Relaxed structures from a DFT study of P on In's site near the interface of Al2O3 on In-terminated InP(001)

They can include metastable forms and reference structures, such as a clean host or a free molecule. Learned potentials proposed many of the starting structures, and made any amorphous part.

A periodic cell (Al58H2In55O98P49, charge -1, net moment 1 μB), relaxed in r2SCAN:
262
Lattice="11.8136 0 0 0 11.8136 0 0.3338 0.4991 31.6408" pbc="T T T"
In 6.472 5.683 0.011
In 0.476 0.141 0.06
O 7.89 10.865 0.064
In 9.005 3.047 0.154
In 2.748 3.294 0.194
In 11.509 6.301 0.156
In 6.068 0.063 0.386
In 8.921 9.246 0.865
In 2.933 9.123 1.024
P 4.511 4.752 1.525
P 7.409 1.79 1.69
P 10.293 4.662 1.69
P 7.32 7.502 1.742
P 1.531 1.726 1.808
P 1.357 7.425 1.833
P 10.63 10.794 1.846
P 4.566 10.678 2.028
In 5.897 3.298 3.133
In 8.967 0.333 3.195
In 11.834 3.224 3.181
In 3.076 6.093 3.198
In 8.854 6.124 3.24
In 5.991 9.019 3.349
In 0.046 9.135 3.301
In 2.979 0.365 3.373
P 4.54 1.815 4.732
P 10.369 1.81 4.734
P 1.555 4.654 4.671
P 7.382 4.675 4.72
P 10.364 7.614 4.701
P 7.509 10.604 4.67
P 4.428 7.617 4.757
P 1.554 10.593 4.773
In 6.011 0.27 6.157
In 11.853 0.294 6.183
In 3.015 3.233 6.213
In 8.892 3.249 6.218
In 0.088 6.164 6.15
In 5.954 6.17 6.217
In 8.94 9.132 6.193
In 3.016 9.139 6.256
P 1.531 1.756 7.668
P 7.438 1.752 7.679
P 4.477 4.709 7.69
P 10.407 4.725 7.653
P 1.522 7.645 7.672
P 7.438 7.678 7.658
P 4.527 10.633 7.66
P 10.4 10.618 7.665
In 3.031 0.29 9.137
In 8.947 6.223 9.13
In 11.871 9.139 9.148
In 8.923 0.28 9.15
In 5.973 3.249 9.164
In 11.872 3.245 9.151
In 3.011 6.191 9.162
In 5.979 9.154 9.162
P 4.492 1.772 10.615
P 10.398 1.758 10.61
P 1.511 4.752 10.629
P 7.459 4.769 10.597
P 4.505 7.657 10.619
P 10.399 7.683 10.641
P 1.556 10.61 10.592
P 7.461 10.618 10.634
In 5.996 0.315 12.096
In 11.878 0.254 12.079
In 3.005 3.268 12.072
In 8.939 3.292 12.061
In 6.026 6.25 12.138
In 3.01 9.121 12.081
In 8.928 9.149 12.142
In 11.877 6.231 12.156
P 1.491 1.805 13.485
P 7.458 1.849 13.514
P 4.526 4.726 13.524
P 4.498 10.606 13.492
P 10.393 4.737 13.591
P 1.516 7.744 13.644
P 10.403 10.621 13.597
P 7.465 7.731 13.689
In 3.003 0.316 14.883
In 9.059 0.516 14.986
In 3.086 6.225 14.972
In 5.896 3.187 15.062
In 11.807 3.174 15.068
In 8.913 6.146 15.129
In 6.015 9.364 15.124
In 11.792 9.164 15.203
P 4.706 1.389 16.376
P 1.703 4.611 16.368
P 4.614 7.665 16.48
P 1.47 10.84 16.497
P 7.552 10.968 16.511
P 10.613 1.606 16.625
P 7.42 4.626 16.6
P 10.466 7.477 16.722
In 2.852 9.042 17.538
In 3.083 2.822 17.554
In 8.864 9.162 17.722
In 9.106 3.104 17.922
In 6.32 6.468 17.975
In 0.507 5.961 18.097
P 6.782 0.588 18.193
O 1.421 7.767 18.409
O 7.2 8.207 18.606
O 1.419 2.159 18.695
O 8.034 1.33 19.006
In 1.406 11.902 18.955
O 4.365 3.2 19.149
H 9.631 4.148 19.202
O 2.356 10.006 19.435
O 8.518 10.256 19.521
O 3.413 5.933 19.666
O 0.614 4.721 19.835
O 3.484 0.553 19.873
Al 1.028 8.586 19.905
Al 4.593 4.716 19.964
O 6.069 5.748 19.956
Al 6.941 9.341 19.984
O 11.184 9.293 19.966
O 5.311 9.949 20.099
Al 1.041 3.025 20.165
Al 3.777 10.692 20.42
Al 10.081 10.716 20.382
O 11.677 11.704 20.352
Al 4.18 2.084 20.667
O 11.836 7.157 20.801
Al 7.956 1.358 20.913
O 6.209 2.038 20.987
O 11.377 2.504 20.962
Al 3.124 6.763 21.135
O 2.492 2.965 21.204
O 2.293 8.269 21.164
O 9.542 0.481 21.329
Al 0.43 5.585 21.358
O 7.15 8.186 21.395
Al 6.183 6.666 21.522
O 8.476 3.033 21.598
O 4.73 3.925 21.559
Al 10.836 8.433 21.609
O 9.512 9.712 21.798
Al 11.353 0.855 21.885
Al 6.605 3.593 22.017
Al 10.204 3.279 22.063
O 2.096 5.625 22.109
O 3.083 10.589 22.119
O 7.297 11.862 22.072
O 4.538 6.871 22.175
O 4.24 1.117 22.299
O 10.873 4.931 22.312
O 6.893 5.36 22.507
O 1.216 0.921 22.599
Al 3.019 4.05 22.572
Al 5.928 0.982 22.711
O 9.761 7.412 22.651
Al 8.349 8.578 22.731
O 0.278 9.131 22.698
Al 2.095 9.203 22.681
Al 8.922 11.412 22.988
Al 2.822 12.129 23.007
O 10.917 2.299 23.386
O 10.789 11.522 23.36
O 6.449 2.594 23.465
Al 10.205 6.009 23.609
O 1.55 3.729 23.766
O 4.087 4.718 23.852
O 2.8 8.053 23.85
O 8.407 9.95 23.948
Al 1.019 2.047 23.98
Al 3.743 6.524 23.958
O 7.498 7.636 24.042
O 8.735 1.075 24.094
Al 11.731 10.246 24.057
Al 7.251 5.911 24.18
O 8.918 5.124 24.401
O 1.71 10.291 24.357
O 2.766 1.251 24.539
O 6.076 12.185 24.522
O 11.657 6.343 24.586
Al 7.237 1.696 24.733
Al 1.111 5.073 24.888
Al 10.224 1.545 25.012
O 5.175 6.747 24.95
Al 2.324 8.926 25.32
Al 8.065 8.888 25.338
O 12.011 1.414 25.4
Al 4.97 4.654 25.398
O 6.737 4.728 25.384
O 2.555 5.888 25.424
O 10.914 9.509 25.435
O 6.257 9.504 25.613
O 9.353 7.533 25.768
Al 8.452 4.062 25.876
Al 11.287 7.727 25.894
O 10.126 3.243 25.951
Al 6.011 11.207 26.005
Al 3.66 1.416 26.055
O 4.552 3.003 26.119
Al 5.317 8.101 26.096
O 7.722 2.442 26.203
O 1.164 8.254 26.44
O 3.653 8.701 26.438
O 9.665 12.219 26.437
O 0.96 4.238 26.462
O 4.515 11.806 26.709
O 8.51 9.665 26.931
Al 10.185 10.474 26.888
Al 0.705 0.934 26.979
O 4.448 5.317 27.074
Al 11.328 3.527 27.223
Al 2.561 5.04 27.159
O 11.025 6.478 27.197
Al 9.261 6.59 27.249
O 12.01 11.135 27.234
O 2.342 1.417 27.29
O 6.496 7.42 27.29
O 8.596 4.985 27.422
O 6.881 12.026 27.371
Al 8.368 1.234 27.532
Al 2.532 8.03 27.807
Al 4.773 3.618 27.885
O 11.486 1.94 28.035
O 1.868 6.363 28.145
Al 5.5 6.29 28.321
Al 7.597 8.802 28.285
O 3.025 3.748 28.38
O 10.759 9.384 28.417
Al 5.342 12.122 28.495
O 4.845 2.032 28.589
Al 12.019 6.071 28.556
O 4.09 7.502 28.618
O 8.539 2.616 28.723
O 6.125 4.582 28.667
O 8.794 7.419 28.68
O 6.047 9.656 28.67
O 11.596 4.371 28.812
Al 0.354 10.333 28.772
Al 3.027 1.881 28.921
Al 7.855 4.196 28.899
O 1.94 9.484 28.893
O 9.176 12.057 28.978
O 3.645 11.906 29.309
Al 10.6 1.183 29.4
Al 5.127 8.529 29.611
Al 9.976 8.36 29.678
O 11.407 7.052 29.804
O 8.436 9.495 29.789
O 11.741 11.677 29.899
O 6.092 7.07 29.959
Al 2.977 10.483 29.981
Al 7.999 11.174 29.956
O 6.413 12.017 29.984
O 1.71 2.116 30.137
Al 0.536 3.455 30.155
O 8.12 4.795 30.599
O 10.882 2.441 30.72
O 4.132 9.368 30.742
H 4.282 2.968 30.865
O 1.256 4.711 31.165
O 10.397 8.461 31.42
O 2.094 10.855 31.447

A periodic cell (Al58H2In55O98P49, charge -1, net moment 1 μB), relaxed in r2SCAN:
262
Lattice="11.8136 0 0 0 11.8136 0 0.3338 0.4991 31.6408" pbc="T T T"
In 6.457 5.726 0.003
In 0.52 0.135 0.082
In 8.981 3.045 0.13
O 7.883 10.846 0.126
In 2.768 3.308 0.226
In 11.505 6.292 0.169
In 6.055 0.042 0.434
In 8.922 9.227 0.915
In 2.942 9.077 1.005
P 4.518 4.767 1.534
P 7.407 1.784 1.69
P 10.277 4.641 1.683
P 1.544 1.721 1.821
P 1.353 7.405 1.838
P 7.308 7.489 1.762
P 10.647 10.782 1.849
P 4.544 10.64 2.041
In 5.888 3.283 3.13
In 8.961 0.309 3.187
In 11.81 3.199 3.179
In 3.059 6.069 3.213
In 8.841 6.089 3.243
In 0.043 9.111 3.306
In 2.965 0.331 3.386
In 5.972 8.988 3.365
P 4.535 1.784 4.724
P 10.358 1.774 4.734
P 1.538 4.617 4.669
P 7.371 4.641 4.724
P 10.355 7.58 4.693
P 7.504 10.57 4.661
P 4.414 7.582 4.769
P 1.544 10.559 4.783
In 5.994 0.222 6.144
In 0.066 6.122 6.146
In 11.83 0.249 6.186
In 2.995 3.186 6.207
In 8.868 3.199 6.216
In 5.934 6.123 6.223
In 8.921 9.084 6.187
In 2.999 9.098 6.264
P 10.387 4.672 7.64
P 1.517 1.704 7.661
P 7.416 1.69 7.669
P 4.457 4.654 7.686
P 1.504 7.598 7.664
P 7.423 7.625 7.655
P 4.516 10.587 7.658
P 10.376 10.566 7.661
In 3.012 0.234 9.135
In 8.892 0.215 9.148
In 5.937 3.167 9.15
In 11.843 3.183 9.135
In 8.916 6.148 9.124
In 11.844 9.081 9.139
In 2.984 6.136 9.151
In 5.955 9.09 9.159
P 4.452 1.719 10.628
P 10.367 1.701 10.596
P 1.483 4.685 10.605
P 7.439 4.66 10.575
P 4.483 7.587 10.611
P 10.391 7.593 10.617
P 1.521 10.562 10.576
P 7.434 10.551 10.631
In 5.962 0.247 12.093
In 11.85 0.212 12.068
In 2.951 3.216 12.08
In 8.909 3.204 12.076
In 5.975 6.106 12.097
In 11.847 6.132 12.15
In 8.908 9.05 12.1
In 2.965 9.056 12.051
P 1.406 1.795 13.515
P 7.448 1.751 13.534
P 4.435 10.542 13.455
P 10.417 10.507 13.53
P 4.466 4.647 13.552
P 10.371 4.639 13.62
P 7.488 7.527 13.577
P 1.512 7.625 13.607
In 3.008 0.345 14.837
In 6.054 9.182 14.893
In 8.922 12.007 14.948
In 3.008 6.122 15.042
In 5.835 3.071 15.052
In 11.772 9.011 15.131
In 11.807 3.193 15.177
In 8.942 6.08 15.17
P 1.41 10.768 16.321
P 7.303 10.767 16.35
P 4.604 7.635 16.392
P 4.637 1.344 16.456
P 10.341 1.602 16.624
P 7.335 4.569 16.574
P 1.584 4.676 16.59
P 10.49 7.437 16.754
In 3.022 9.222 17.449
In 8.766 9.137 17.487
In 3.066 2.856 17.6
In 6.256 6.441 17.936
In 8.714 2.966 18.034
In 0.31 0.42 18.149
O 1.542 8.008 18.354
In 0.563 6.191 18.452
O 7.293 8.07 18.561
P 6.126 0.427 18.788
O 1.52 1.985 18.796
O 7.469 1.331 19.247
O 4.386 3.262 19.19
O 2.639 10.269 19.318
H 9.356 3.755 19.423
O 8.575 10.174 19.377
O 3.304 5.965 19.665
Al 1.32 9.058 19.732
O 4.717 0.572 19.859
O 0.657 4.575 19.902
Al 7.059 9.21 19.913
Al 4.535 4.803 19.988
O 6.011 5.804 19.954
O 11.417 9.342 19.992
O 5.394 9.69 20.108
O 11.46 11.787 20.077
Al 1.095 2.901 20.231
Al 10.05 10.617 20.302
Al 4.024 10.697 20.383
O 11.725 6.943 20.629
Al 4.389 2.259 20.791
O 11.384 2.456 21.031
Al 7.897 1.425 21.056
Al 3.05 6.815 21.135
O 2.257 8.354 21.085
O 6.224 2.234 21.23
O 2.554 2.903 21.242
O 9.457 0.461 21.342
Al 0.407 5.483 21.386
O 7.236 8.132 21.381
Al 6.161 6.708 21.518
Al 10.963 8.336 21.498
O 4.681 4.033 21.599
O 9.577 9.555 21.64
Al 11.329 0.77 21.767
O 8.498 3.058 21.777
O 3.147 10.653 22.02
O 2.069 5.646 22.134
O 4.498 6.886 22.144
Al 10.234 3.25 22.16
Al 6.675 3.698 22.202
O 7.237 11.971 22.21
O 4.219 1.185 22.351
O 10.888 4.884 22.403
O 1.187 0.891 22.56
Al 3.018 4.072 22.59
O 6.865 5.45 22.579
Al 2.137 9.252 22.631
O 9.867 7.388 22.653
Al 8.466 8.552 22.681
O 0.324 9.063 22.684
Al 5.883 1.09 22.871
Al 8.909 11.516 23.03
Al 2.803 12.131 23.007
O 10.802 11.478 23.216
O 10.925 2.325 23.497
O 6.428 2.699 23.653
Al 10.207 6.01 23.655
O 1.568 3.716 23.772
O 2.852 8.095 23.793
O 4.103 4.728 23.893
O 8.511 9.982 23.87
Al 0.966 2.037 23.958
Al 3.792 6.552 23.968
O 7.596 7.713 24.047
Al 11.735 10.228 23.979
O 8.762 1.11 24.192
Al 7.156 6.042 24.273
O 1.748 10.331 24.258
O 8.881 5.2 24.462
O 6.067 0.447 24.629
O 2.748 1.211 24.56
O 11.676 6.348 24.612
Al 7.265 1.735 24.85
O 5.292 6.859 24.847
Al 1.142 5.096 24.877
Al 10.235 1.645 25.124
Al 2.363 8.966 25.257
Al 8.147 8.962 25.298
O 12.023 1.419 25.43
Al 5.001 4.498 25.388
O 6.731 4.771 25.443
O 2.572 5.954 25.396
O 10.961 9.569 25.417
O 6.331 9.573 25.594
O 9.419 7.6 25.783
Al 8.463 4.141 25.913
Al 11.328 7.761 25.881
O 10.157 3.324 26.008
Al 5.381 8.169 26.048
Al 3.656 1.365 26.073
O 4.582 2.927 26.149
Al 6.043 11.236 26.084
O 7.772 2.511 26.287
O 1.21 8.311 26.396
O 3.7 8.743 26.369
O 9.696 0.474 26.519
O 1.012 4.27 26.462
O 4.529 11.789 26.779
O 8.558 9.734 26.909
Al 10.239 10.522 26.891
Al 0.729 0.967 27.008
O 4.476 5.303 27.002
Al 2.596 5.079 27.143
O 11.073 6.524 27.21
O 6.538 7.456 27.244
O 12.042 11.165 27.247
O 2.367 1.428 27.326
Al 11.385 3.586 27.256
Al 9.309 6.644 27.254
O 6.907 12.091 27.423
O 8.615 5.054 27.457
Al 8.393 1.296 27.622
Al 2.574 8.074 27.751
Al 4.791 3.63 27.904
O 11.523 1.99 28.061
O 1.909 6.413 28.118
Al 5.534 6.319 28.257
Al 7.639 8.863 28.261
O 3.052 3.786 28.381
O 10.79 9.425 28.427
O 4.135 7.531 28.542
Al 5.36 12.152 28.549
O 4.87 2.063 28.643
Al 12.07 6.128 28.568
O 6.065 9.688 28.623
O 6.132 4.622 28.653
O 8.823 7.478 28.672
O 8.539 2.683 28.798
O 11.652 4.427 28.836
Al 0.397 10.354 28.777
Al 7.861 4.264 28.92
O 1.988 9.512 28.86
Al 3.05 1.914 28.954
O 9.201 12.132 29.062
Al 10.662 1.212 29.433
O 3.666 11.941 29.361
Al 5.155 8.548 29.566
Al 9.996 8.402 29.687
O 11.465 7.117 29.812
O 8.457 9.547 29.774
O 6.113 7.094 29.921
O 11.795 11.7 29.905
Al 3.006 10.492 29.981
Al 8.032 11.213 30.012
O 6.43 12.02 30.027
O 1.731 2.151 30.158
Al 0.561 3.492 30.187
O 8.116 4.853 30.617
O 10.911 2.476 30.737
O 4.159 9.361 30.717
H 4.286 2.976 30.885
O 1.281 4.743 31.199
O 10.363 8.44 31.438
O 2.1 10.821 31.442

A periodic cell (Al58H2In55O98P49), relaxed in r2SCAN:
262
Lattice="11.8136 0 0 0 11.8136 0 0.3338 0.4991 31.6408" pbc="T T T"
In 6.463 5.747 0.003
In 0.522 0.136 0.094
In 8.982 3.064 0.137
O 7.894 10.854 0.14
In 2.771 3.332 0.227
In 11.503 6.316 0.17
In 6.066 0.053 0.45
In 8.941 9.245 0.941
In 2.952 9.086 1.018
P 4.526 4.789 1.523
P 7.412 1.804 1.689
P 10.285 4.661 1.679
P 1.555 1.739 1.816
P 1.357 7.417 1.838
P 7.316 7.508 1.758
P 10.659 10.808 1.857
P 4.549 10.656 2.043
In 5.899 3.313 3.118
In 8.975 0.342 3.182
In 11.828 3.225 3.166
In 3.075 6.091 3.203
In 8.854 6.114 3.234
In 0.063 9.134 3.3
In 2.98 0.361 3.38
In 5.987 9.013 3.359
P 7.521 10.599 4.645
P 4.554 1.815 4.71
P 10.377 1.807 4.72
P 1.556 4.643 4.655
P 7.385 4.67 4.709
P 10.368 7.61 4.678
P 4.428 7.607 4.756
P 1.561 10.588 4.77
In 6.023 0.262 6.121
In 0.091 6.159 6.117
In 11.852 0.284 6.162
In 3.019 3.22 6.185
In 8.892 3.239 6.192
In 5.958 6.159 6.201
In 3.022 9.133 6.241
In 8.944 9.122 6.165
P 1.541 1.739 7.635
P 7.448 1.731 7.645
P 10.414 4.713 7.61
P 1.523 7.636 7.637
P 7.446 7.665 7.63
P 4.538 10.63 7.624
P 10.399 10.605 7.637
P 4.482 4.69 7.661
In 3.041 0.274 9.097
In 8.931 0.267 9.116
In 5.971 3.212 9.113
In 11.875 3.23 9.092
In 3.012 6.179 9.107
In 8.953 6.197 9.082
In 5.982 9.145 9.114
In 11.871 9.126 9.104
P 7.479 4.708 10.531
P 1.552 10.605 10.542
P 10.416 1.75 10.566
P 4.487 1.759 10.587
P 1.518 4.727 10.567
P 4.502 7.646 10.556
P 10.42 7.643 10.585
P 7.455 10.613 10.585
In 11.908 0.273 12.028
In 2.998 3.263 12.021
In 8.949 3.252 12.022
In 6.019 6.186 12.009
In 2.989 9.096 12.008
In 8.936 9.124 12.035
In 5.989 0.297 12.054
In 11.893 6.184 12.094
P 4.463 10.579 13.415
P 1.502 1.822 13.494
P 7.482 1.81 13.488
P 4.517 4.728 13.459
P 7.487 7.627 13.503
P 10.448 10.581 13.467
P 10.406 4.701 13.561
P 1.534 7.683 13.578
In 3.077 0.353 14.839
In 3.079 6.185 14.949
In 6.08 9.257 14.876
In 8.914 12.023 14.885
In 5.86 3.162 14.956
In 9.023 6.256 15.043
In 11.839 3.224 15.065
In 11.741 9.057 15.072
P 1.403 10.815 16.306
P 4.771 1.389 16.371
P 7.412 4.712 16.437
P 4.615 7.682 16.379
P 7.316 10.835 16.36
P 10.414 1.64 16.532
P 1.74 4.602 16.463
P 10.539 7.48 16.691
In 8.79 9.132 17.367
In 2.958 9.221 17.398
In 3.117 2.741 17.563
In 8.742 3.034 17.746
In 6.277 6.456 17.893
In 0.285 0.431 18.149
O 1.545 7.938 18.34
In 1.253 5.931 18.515
O 7.273 8.107 18.535
O 1.52 1.985 18.791
P 5.787 11.758 18.953
O 4.329 3.245 19.201
O 2.656 10.127 19.348
O 8.672 10.136 19.294
O 7.082 0.635 19.439
H 8.622 2.962 19.458
O 3.181 5.929 19.701
Al 1.288 8.912 19.766
O 4.471 0.522 19.907
O 5.911 5.841 19.914
Al 7.235 9.213 19.899
O 0.648 4.523 19.96
Al 4.488 4.779 19.992
O 11.429 9.325 20.035
O 5.661 10.233 19.989
O 11.457 11.783 20.08
Al 1.084 2.838 20.265
Al 10.074 10.586 20.298
Al 3.888 10.698 20.465
O 11.858 6.977 20.746
Al 4.35 2.252 20.822
Al 7.796 1.305 21.013
O 11.349 2.425 21.037
O 2.301 8.342 21.132
O 6.199 2.242 21.175
Al 2.996 6.769 21.233
O 9.4 0.399 21.32
O 2.528 2.843 21.284
Al 0.375 5.457 21.433
O 7.135 8.158 21.361
Al 6.13 6.667 21.515
Al 10.95 8.306 21.528
O 4.616 4.03 21.6
O 9.515 9.487 21.587
Al 11.297 0.742 21.782
O 8.476 2.993 21.782
O 4.481 6.857 22.146
O 3.137 10.615 22.088
Al 10.201 3.206 22.181
Al 6.733 3.639 22.202
O 2.047 5.589 22.19
O 7.186 11.947 22.273
O 4.203 1.165 22.393
O 10.838 4.85 22.408
O 1.163 0.851 22.586
Al 2.994 4.024 22.634
O 6.86 5.412 22.551
O 9.823 7.351 22.644
Al 8.431 8.527 22.682
O 0.291 9.051 22.719
Al 2.093 9.219 22.683
Al 5.847 1.054 22.946
Al 8.869 11.508 23.048
Al 2.78 12.113 23.062
O 10.762 11.437 23.196
O 10.902 2.279 23.504
O 6.419 2.662 23.652
Al 10.172 5.987 23.668
O 1.536 3.68 23.802
O 2.822 8.058 23.822
O 4.084 4.693 23.923
O 8.494 9.95 23.858
Al 0.934 2.004 23.984
Al 3.749 6.51 24.04
O 7.559 7.685 24.026
Al 11.706 10.223 24.007
O 8.742 1.088 24.216
Al 7.12 6.013 24.27
O 1.727 10.31 24.281
O 8.845 5.17 24.459
O 2.724 1.19 24.598
O 11.648 6.321 24.614
O 6.038 0.433 24.681
Al 7.247 1.713 24.883
Al 1.107 5.066 24.903
O 5.273 6.844 24.852
Al 10.207 1.625 25.158
Al 2.339 8.946 25.288
Al 8.121 8.938 25.297
O 11.993 1.377 25.446
Al 4.984 4.447 25.414
O 6.707 4.74 25.438
O 2.54 5.927 25.414
O 10.931 9.554 25.433
O 6.309 9.551 25.586
O 9.389 7.572 25.77
Al 8.442 4.126 25.924
Al 11.302 7.743 25.89
O 10.142 3.312 26.013
Al 3.64 1.331 26.114
Al 5.36 8.151 26.061
Al 6.026 11.203 26.129
O 4.576 2.885 26.173
O 7.758 2.499 26.308
O 1.181 8.288 26.411
O 3.678 8.716 26.386
O 9.669 0.456 26.54
O 0.988 4.245 26.485
O 4.505 11.75 26.81
O 8.53 9.714 26.905
Al 10.212 10.506 26.913
Al 0.707 0.947 27.032
O 4.454 5.273 27.008
Al 2.573 5.052 27.172
O 11.044 6.509 27.213
O 6.519 7.432 27.243
Al 11.356 3.571 27.28
Al 9.28 6.634 27.258
O 12.024 11.144 27.258
O 2.344 1.407 27.351
O 6.89 12.078 27.447
O 8.59 5.043 27.461
Al 8.374 1.284 27.652
Al 2.55 8.05 27.777
Al 4.775 3.606 27.931
O 11.495 1.973 28.071
O 1.881 6.392 28.131
Al 5.518 6.302 28.268
Al 7.609 8.852 28.266
O 3.035 3.764 28.398
O 10.757 9.421 28.437
Al 12.038 6.115 28.58
O 4.112 7.502 28.554
O 6.022 9.675 28.593
Al 5.341 12.123 28.58
O 4.852 2.037 28.663
O 6.113 4.607 28.666
O 8.8 7.472 28.673
O 8.521 2.677 28.813
Al 0.372 10.339 28.794
Al 7.845 4.258 28.935
O 11.624 4.415 28.852
O 1.962 9.491 28.875
Al 3.033 1.892 28.981
O 9.189 12.124 29.081
O 3.644 11.924 29.383
Al 10.651 1.202 29.459
Al 5.133 8.539 29.564
Al 9.966 8.397 29.696
O 11.43 7.111 29.814
O 8.417 9.536 29.775
O 6.111 7.098 29.913
O 11.784 11.69 29.917
Al 2.981 10.473 29.995
Al 8.026 11.205 30.035
O 6.416 11.991 30.048
O 1.708 2.14 30.169
Al 0.55 3.49 30.206
O 8.113 4.864 30.619
O 4.145 9.348 30.72
O 10.9 2.474 30.751
H 4.272 2.997 30.87
O 1.279 4.751 31.195
O 10.364 8.467 31.436
O 2.085 10.808 31.458
